Relaxed structures from a DFT study of a free-standing (111) film of 5 cation layers cut from polar orthorhombic (Pca21) HfO2; polar axis c, at +1.5% biaxial strain, with 1 × (OH⁻ added on the positive face and H⁺ added on the negative face) per 46 Å² cell

They can include metastable forms, forms that only their symmetry keeps from distorting, and reference structures, such as a clean host or a free molecule. Many lattices were held, and may come from another functional. Learned potentials proposed many of the starting structures, and made any amorphous part.

A film (2 H, 20 Hf and 41 O atoms), relaxed in r2SCAN+rVV10:
63
Lattice="7.2151 0 0 3.5907 6.4138 0 0 0 29.8" pbc="T T F"
H 6.026 5.352 7.007
O 6.323 4.562 7.468
O 0.928 0.161 8.222
O 8.864 5.86 8.291
O 3.631 2.446 8.413
Hf 3.487 5.055 9.013
O 6.974 2.504 9.123
Hf 5.214 1.36 9.171
Hf 1.832 1.673 9.15
Hf 7.244 4.64 9.21
O 3.39 0.242 9.835
O 9.129 3.746 9.897
O 5.154 4.554 10.089
O 6.486 0.02 10.403
O 4.691 2.021 11.094
O 1.611 1.422 11.164
O 7.298 4.628 11.486
Hf 3.5 0.426 11.922
Hf 5.407 3.728 11.968
Hf 8.907 3.386 12.071
Hf 7.247 0.228 12.241
O 3.395 4.499 12.241
O 7.031 2.284 12.715
O 5.495 5.801 12.854
O 5.218 0.134 12.977
O 2.893 2.01 13.225
O 8.297 4.06 14.018
O 5.214 3.45 14.071
O 7.299 0.242 14.431
Hf 7.086 2.473 14.813
Hf 9 5.747 14.908
Hf 5.289 5.381 14.992
O 3.405 0.104 15.115
Hf 3.62 2.248 15.095
O 3.403 4.305 15.622
O 5.482 1.426 15.753
O 1.6 2.139 15.856
O 6.516 4.052 16.133
O 4.697 6.048 16.933
O 8.833 5.497 17.004
O 3.669 2.275 17.315
Hf 3.465 4.495 17.707
Hf 1.8 1.335 17.796
Hf 5.272 1.034 17.943
O 7.008 2.127 18.007
Hf 7.23 4.3 17.996
O 6.993 6.321 18.535
O 9.072 3.455 18.638
O 5.215 4.103 18.734
O 10.148 6.074 19.063
O 4.637 1.694 19.85
O 1.631 1.148 19.866
O 7.288 4.346 20.231
Hf 5.357 3.471 20.647
Hf 3.462 0.065 20.699
Hf 8.804 2.975 20.707
O 3.33 4.028 20.989
Hf 10.647 6.37 20.95
O 6.929 2.094 21.385
O 5.307 5.481 21.423
O 8.785 6.147 21.657
O 2.699 1.611 22.043
H 3.212 1.921 22.793

A film (2 H, 20 Hf and 41 O atoms), relaxed in r2SCAN+rVV10:
63
Lattice="7.2151 0 0 3.5907 6.4138 0 0 0 29.8" pbc="T T F"
H 8.799 3.792 7.02
O 8.215 3.348 7.644
O 0.984 0.142 8.235
O 8.889 5.874 8.283
O 3.667 2.533 8.434
Hf 1.767 1.801 9.019
Hf 3.503 5.093 9.082
Hf 5.166 1.378 9.226
Hf 7.411 4.589 9.307
O 6.869 2.531 9.399
O 3.446 0.221 9.815
O 9.201 3.805 10.039
O 5.242 4.554 10.004
O 6.473 0.031 10.431
O 1.634 1.437 11.111
O 4.634 2.056 11.128
O 7.344 4.646 11.469
Hf 3.504 0.438 11.896
Hf 5.445 3.74 11.94
Hf 8.962 3.368 12.104
Hf 7.286 0.259 12.239
O 3.453 4.515 12.24
O 7.055 2.305 12.705
O 5.529 5.804 12.838
O 5.235 0.156 12.969
O 2.882 2.001 13.241
O 5.239 3.451 14.049
O 8.311 4.079 14.018
O 7.331 0.263 14.416
Hf 7.106 2.486 14.809
Hf 9.022 5.768 14.891
Hf 5.311 5.386 14.978
O 3.425 0.114 15.118
Hf 3.646 2.257 15.093
O 3.429 4.318 15.604
O 5.508 1.434 15.746
O 1.62 2.161 15.854
O 6.523 4.059 16.125
O 4.714 6.062 16.917
O 8.854 5.503 16.99
O 3.693 2.287 17.302
Hf 3.486 4.506 17.691
Hf 1.82 1.345 17.783
Hf 5.295 1.041 17.933
O 7.028 2.138 17.998
Hf 7.252 4.309 17.984
O 7.014 6.332 18.52
O 9.095 3.465 18.627
O 5.234 4.117 18.722
O 10.167 6.083 19.05
O 4.656 1.705 19.835
O 1.651 1.158 19.854
O 7.309 4.358 20.216
Hf 5.377 3.482 20.632
Hf 3.482 0.076 20.684
Hf 8.825 2.986 20.694
Hf 10.667 6.38 20.938
O 3.35 4.039 20.981
O 6.949 2.105 21.37
O 5.328 5.492 21.406
O 8.805 6.159 21.645
O 2.718 1.621 22.03
H 3.231 1.931 22.78
